Relaxed structures from a DFT study of the reaction O-H* + ZrCp(NMe2)3 → O-Zr(C5H5)(NMe2)2* + HNMe2 (first ligand exchange) on hydroxylated monoclinic HfO2(001), with 7.6 bridging OH per nm²

They can include metastable forms and reference structures, such as a clean host or a free molecule. Learned potentials proposed many of the starting structures, and made any amorphous part.

A slab (C9H32Hf32N2O72Zr), relaxed in r2SCAN+rVV10 with the first 36 atoms held:
148
Lattice="10.179 0 0 0 10.3684 0 0 0 30" pbc="T T F"
H 3.292 1.962 6
H 8.381 1.962 6.001
H 3.289 7.146 6
H 8.379 7.145 6
O 3.831 1.323 6.473
O 8.92 1.323 6.473
O 3.829 6.508 6.472
O 8.919 6.507 6.472
H 0.565 0.193 6.641
H 5.654 0.192 6.641
H 0.564 5.377 6.64
H 5.653 5.374 6.643
O 4.339 3.886 6.775
O 9.429 3.885 6.775
O 4.34 9.069 6.774
O 9.429 9.069 6.774
O 1.188 0.791 7.1
O 6.277 0.791 7.099
O 1.187 5.975 7.099
O 6.276 5.973 7.1
Hf 2.993 4.966 7.691
Hf 8.083 4.966 7.691
Hf 2.994 10.15 7.691
Hf 8.083 10.15 7.691
Hf 5.069 2.405 7.925
Hf 10.159 2.406 7.925
Hf 5.069 7.59 7.924
Hf 10.158 7.59 7.924
O 1.733 3.438 8.218
O 6.823 3.437 8.218
O 1.733 8.621 8.218
O 6.823 8.621 8.218
O 3.591 1.225 9.029
O 8.681 1.225 9.029
O 3.591 6.409 9.028
O 8.681 6.409 9.028
O 4.031 3.888 9.318
O 9.127 3.887 9.309
O 4.035 9.072 9.308
O 9.124 9.072 9.307
O 5.904 1.644 9.834
O 0.809 1.653 9.838
O 0.816 6.832 9.837
O 5.899 6.828 9.839
Hf 2.458 2.777 10.21
Hf 7.554 2.77 10.198
Hf 2.466 7.958 10.203
Hf 7.553 7.953 10.196
Hf 4.698 0.219 10.653
Hf 9.786 0.218 10.651
Hf 4.695 5.4 10.66
Hf 9.805 5.395 10.655
O 6.384 4.258 10.939
O 6.386 9.448 10.936
O 1.307 9.459 10.925
O 1.314 4.266 10.957
O 3.126 1.329 11.6
O 8.214 1.326 11.595
O 3.124 6.509 11.617
O 8.227 6.507 11.586
O 3.625 3.839 11.903
O 8.714 3.837 11.865
O 3.625 9.011 11.867
O 8.704 9.024 11.86
O 0.358 0.901 12.532
O 5.436 0.894 12.542
O 0.367 6.075 12.537
O 5.443 6.072 12.54
Hf 7.137 4.935 12.808
Hf 7.132 10.125 12.809
Hf 2.069 10.151 12.796
Hf 2.081 4.961 12.859
Hf 9.366 7.572 13.239
Hf 4.283 2.404 13.301
Hf 9.379 2.405 13.262
Hf 4.279 7.565 13.285
O 0.884 3.497 13.611
O 5.961 3.479 13.618
O 0.864 8.69 13.567
O 5.953 8.662 13.604
O 7.792 6.459 14.133
O 2.701 1.286 14.182
O 7.794 1.273 14.159
O 2.706 6.482 14.233
O 8.258 3.937 14.415
O 3.178 9.15 14.405
O 8.266 9.12 14.424
O 3.204 3.99 14.504
O 10.072 6.954 15.216
O 4.987 1.735 15.292
O 10.058 1.801 15.262
O 4.987 6.939 15.3
Hf 6.762 2.74 15.534
Hf 1.679 2.764 15.524
Hf 6.776 7.923 15.516
Hf 1.641 7.996 15.453
Hf 8.829 0.224 15.749
Hf 8.841 5.39 15.746
Hf 3.722 0.174 15.815
Hf 3.768 5.432 15.978
O 0.49 9.661 16.227
O 0.475 4.413 16.31
O 5.581 4.353 16.309
O 5.576 9.571 16.29
H 6.197 10.244 16.645
H 1.128 10.316 16.601
O 2.337 1.262 16.715
O 7.482 1.273 16.727
H 1.081 5.066 16.72
O 7.481 6.433 16.652
H 6.199 4.967 16.756
O 2.23 6.508 16.767
O 2.879 8.953 16.937
O 8.063 8.989 16.914
O 2.858 3.798 17.006
O 8.019 3.835 16.976
H 8.585 3.185 17.399
H 3.352 3.15 17.513
H 9.844 7.472 17.884
H 7.871 8.979 17.854
H 4.01 0.454 18.332
H 5.951 7.321 18.372
N 4.28 6.019 18.499
Zr 2.848 7.719 18.537
H 6.374 5.62 18.592
C 0.265 7.472 18.784
C 5.652 6.397 18.864
H 5.639 0.127 18.989
H 4.629 4.005 19.082
H 0.703 5.32 19.14
C 4.558 0.049 19.189
H 2.938 4.533 19.218
H 0.431 9.652 19.215
C 3.97 4.85 19.334
C 0.806 6.351 19.449
C 0.655 8.632 19.494
N 4.128 9.076 19.486
H 5.744 6.545 19.946
H 4.337 0.732 20.025
H 4.149 5.077 20.395
C 1.52 6.815 20.579
C 1.421 8.224 20.609
C 4.572 8.708 20.815
H 5.669 8.704 20.896
H 4.232 7.703 21.088
H 2.043 6.198 21.296
H 1.865 8.879 21.342
H 4.191 9.403 21.581

A slab (C9H32Hf32N2O72Zr), relaxed in r2SCAN+rVV10 with the first 36 atoms held:
148
Lattice="10.179 0 0 0 10.3684 0 0 0 30" pbc="T T F"
H 3.292 1.962 6
H 8.381 1.962 6.001
H 3.289 7.146 6
H 8.379 7.145 6
O 3.831 1.323 6.473
O 8.92 1.324 6.473
O 3.829 6.508 6.472
O 8.919 6.507 6.472
H 0.565 0.193 6.641
H 5.654 0.192 6.641
H 0.564 5.377 6.64
H 5.653 5.374 6.643
O 4.339 3.886 6.775
O 9.429 3.885 6.775
O 4.34 9.07 6.774
O 9.429 9.07 6.774
O 1.188 0.791 7.1
O 6.277 0.791 7.099
O 1.187 5.975 7.099
O 6.276 5.973 7.1
Hf 2.993 4.966 7.691
Hf 8.083 4.966 7.691
Hf 2.994 10.15 7.691
Hf 8.083 10.15 7.691
Hf 5.069 2.406 7.925
Hf 10.158 2.406 7.924
Hf 5.069 7.59 7.924
Hf 10.158 7.59 7.924
O 1.733 3.438 8.218
O 6.823 3.437 8.218
O 1.733 8.621 8.218
O 6.823 8.621 8.218
O 3.591 1.225 9.029
O 8.681 1.225 9.029
O 3.592 6.409 9.028
O 8.681 6.409 9.028
O 4.035 3.886 9.305
O 9.124 3.888 9.303
O 4.036 9.07 9.318
O 9.123 9.073 9.32
O 5.909 1.634 9.831
O 0.809 1.651 9.849
O 0.811 6.837 9.84
O 5.905 6.826 9.825
Hf 2.467 2.77 10.198
Hf 7.556 2.766 10.194
Hf 2.456 7.967 10.209
Hf 7.548 7.956 10.204
Hf 4.692 5.406 10.646
Hf 9.786 5.402 10.647
Hf 4.712 0.211 10.661
Hf 9.803 0.211 10.669
O 1.295 4.263 10.933
O 6.379 4.255 10.93
O 6.394 9.435 10.969
O 1.315 9.461 10.952
O 3.138 1.32 11.596
O 8.22 1.322 11.61
O 3.12 6.515 11.598
O 8.217 6.512 11.583
O 8.705 3.828 11.847
O 3.611 3.835 11.86
O 3.628 9.03 11.897
O 8.719 9.024 11.897
O 5.467 0.903 12.534
O 0.338 6.065 12.541
O 5.454 6.108 12.505
O 0.35 0.871 12.575
Hf 2.04 4.939 12.807
Hf 7.14 4.958 12.783
Hf 7.163 10.137 12.849
Hf 2.082 10.139 12.87
Hf 4.252 2.37 13.252
Hf 9.358 2.397 13.255
Hf 4.267 7.579 13.268
Hf 9.397 7.601 13.28
O 0.844 3.486 13.609
O 5.92 3.519 13.613
O 0.94 8.62 13.583
O 5.952 8.691 13.638
O 7.821 6.462 14.136
O 2.688 1.307 14.16
O 7.794 1.302 14.204
O 2.705 6.452 14.163
O 3.153 3.936 14.407
O 8.247 3.955 14.371
O 3.236 9.152 14.523
O 8.287 9.156 14.487
O 4.964 1.75 15.232
O 5.009 6.839 15.198
O 10.009 1.82 15.326
O 10.098 6.948 15.283
Hf 6.727 2.753 15.445
Hf 1.678 2.704 15.51
Hf 1.724 7.927 15.524
Hf 6.709 7.912 15.484
Hf 8.847 5.387 15.727
Hf 3.746 5.34 15.765
Hf 8.886 0.242 15.905
Hf 3.877 0.197 16.029
O 0.524 9.587 16.144
O 0.49 4.387 16.319
O 5.594 4.395 16.32
O 5.571 9.33 16.493
H 1.151 10.274 16.515
H 6.24 5.07 16.646
O 2.237 1.155 16.65
O 7.199 1.15 16.683
H 1.115 5.024 16.728
O 2.417 6.411 16.714
O 7.462 6.392 16.679
O 8.05 3.745 16.883
O 2.961 3.723 16.958
O 7.98 8.874 16.972
H 8.794 3.177 17.108
O 2.871 8.945 17.084
H 3.547 3.062 17.34
H 3.428 8.243 17.434
H 8.527 8.203 17.39
H 5.731 2.854 17.983
N 4.688 0.97 18.225
Zr 6.643 10.134 18.179
N 9 0.417 18.305
H 10.01 8.912 18.495
H 10.167 2.181 18.631
C 5.471 2.098 18.723
H 8.404 2.419 18.682
H 5.945 7.014 18.694
H 0.844 10.32 18.707
C 9.206 1.728 18.927
C 10.02 9.922 18.904
H 2.952 10.301 18.856
H 2.858 1.672 19.027
C 3.527 0.813 19.126
H 6.461 1.796 19.176
C 6.151 7.86 19.334
H 8.361 7.744 19.539
H 4.973 2.595 19.559
H 4.153 8.749 19.702
C 7.438 8.256 19.762
C 5.219 8.775 19.853
H 9.234 1.644 20.025
H 9.911 9.851 19.995
H 3.823 0.736 20.177
C 7.303 9.415 20.552
C 5.933 9.744 20.603
H 8.101 9.963 21.029
H 5.512 0.206 21.147

A slab (C9H32Hf32N2O72Zr), relaxed in r2SCAN+rVV10 with the first 36 atoms held:
148
Lattice="10.179 0 0 0 10.3684 0 0 0 30" pbc="T T F"
H 3.292 1.962 6
H 8.381 1.962 6.001
H 3.289 7.146 6
H 8.379 7.145 6
O 3.831 1.323 6.473
O 8.92 1.323 6.473
O 3.829 6.508 6.472
O 8.919 6.507 6.472
H 0.565 0.193 6.641
H 5.654 0.192 6.641
H 0.564 5.377 6.64
H 5.653 5.374 6.643
O 4.339 3.886 6.775
O 9.429 3.885 6.775
O 4.34 9.069 6.774
O 9.429 9.069 6.774
O 1.188 0.791 7.1
O 6.277 0.791 7.099
O 1.187 5.975 7.099
O 6.276 5.973 7.1
Hf 2.993 4.966 7.691
Hf 8.083 4.966 7.691
Hf 2.994 10.15 7.691
Hf 8.083 10.15 7.691
Hf 5.069 2.405 7.925
Hf 10.159 2.406 7.925
Hf 5.069 7.59 7.924
Hf 10.158 7.59 7.924
O 1.733 3.438 8.218
O 6.823 3.437 8.218
O 1.733 8.621 8.218
O 6.823 8.621 8.218
O 3.591 1.225 9.029
O 8.681 1.225 9.029
O 3.591 6.409 9.028
O 8.681 6.409 9.028
O 4.035 3.886 9.307
O 9.123 3.888 9.306
O 4.037 9.07 9.313
O 9.12 9.074 9.319
O 5.91 1.635 9.832
O 0.809 1.651 9.845
O 0.812 6.835 9.84
O 5.902 6.828 9.83
Hf 2.467 2.769 10.199
Hf 7.555 2.77 10.199
Hf 2.461 7.961 10.202
Hf 7.546 7.958 10.205
Hf 4.695 5.402 10.648
Hf 4.712 0.211 10.661
Hf 9.792 0.216 10.662
Hf 9.786 5.403 10.651
O 1.298 4.262 10.935
O 6.387 4.263 10.932
O 1.307 9.46 10.936
O 6.388 9.429 10.979
O 3.136 1.322 11.598
O 8.216 1.325 11.612
O 3.125 6.511 11.593
O 8.218 6.515 11.587
O 3.618 3.836 11.865
O 8.713 3.829 11.858
O 3.623 9.023 11.878
O 8.711 9.029 11.895
O 5.466 0.904 12.529
O 0.336 6.061 12.548
O 5.457 6.102 12.52
O 0.349 0.88 12.559
Hf 2.04 4.931 12.809
Hf 7.147 4.953 12.799
Hf 2.056 10.128 12.832
Hf 7.172 10.155 12.855
Hf 4.27 2.376 13.257
Hf 9.375 2.405 13.273
Hf 4.277 7.577 13.257
Hf 9.369 7.595 13.28
O 0.874 3.471 13.615
O 5.945 3.496 13.596
O 0.904 8.63 13.575
O 5.925 8.74 13.671
O 7.79 6.476 14.144
O 2.706 1.264 14.173
O 7.818 1.314 14.214
O 2.712 6.444 14.151
O 3.171 3.926 14.423
O 8.26 3.96 14.389
O 3.197 9.116 14.45
O 8.277 9.171 14.487
O 4.996 1.732 15.224
O 4.969 6.935 15.243
O 10.075 1.796 15.332
O 10.08 6.953 15.28
Hf 1.717 2.711 15.543
Hf 6.741 2.753 15.478
Hf 1.701 7.907 15.509
Hf 6.679 8.002 15.534
Hf 8.821 5.406 15.741
Hf 3.837 0.129 15.838
Hf 3.743 5.371 15.763
Hf 8.904 0.25 15.923
O 5.605 4.452 16.22
O 0.558 9.583 16.166
O 0.476 4.387 16.296
H 6.235 5.119 16.588
O 5.562 9.52 16.571
O 2.464 1.24 16.72
O 7.286 1.193 16.718
H 1.094 5.006 16.736
O 2.4 6.441 16.707
O 7.437 6.445 16.667
H 1.151 10.165 16.686
O 8.023 3.799 16.913
O 2.926 3.818 16.974
O 8.02 8.905 16.963
O 2.887 8.972 17.019
H 8.709 3.223 17.264
H 8.555 8.213 17.361
H 3.451 8.296 17.405
H 3.407 3.182 17.51
H 5.149 2.291 17.634
N 9.097 0.367 18.345
Zr 6.781 10.21 18.345
H 5.979 7.065 18.375
H 10.048 8.833 18.531
H 0.118 2.122 18.58
C 5.425 2.614 18.642
H 5.988 3.552 18.555
H 8.519 2.36 18.746
H 0.926 10.206 18.801
C 9.35 1.685 18.939
C 10.082 9.837 18.954
C 6.136 7.814 19.135
H 4.482 2.845 19.17
N 6.15 1.582 19.335
H 8.314 7.615 19.513
H 4.116 8.713 19.457
C 7.381 8.116 19.719
C 5.168 8.674 19.701
H 9.437 1.617 20.033
H 9.93 9.752 20.039
H 6.947 3.026 20.639
C 6.427 2.056 20.674
C 7.182 9.155 20.664
C 5.811 9.475 20.664
H 7.063 1.369 21.228
H 5.504 2.217 21.256
H 7.944 9.593 21.292
H 5.331 10.23 21.263
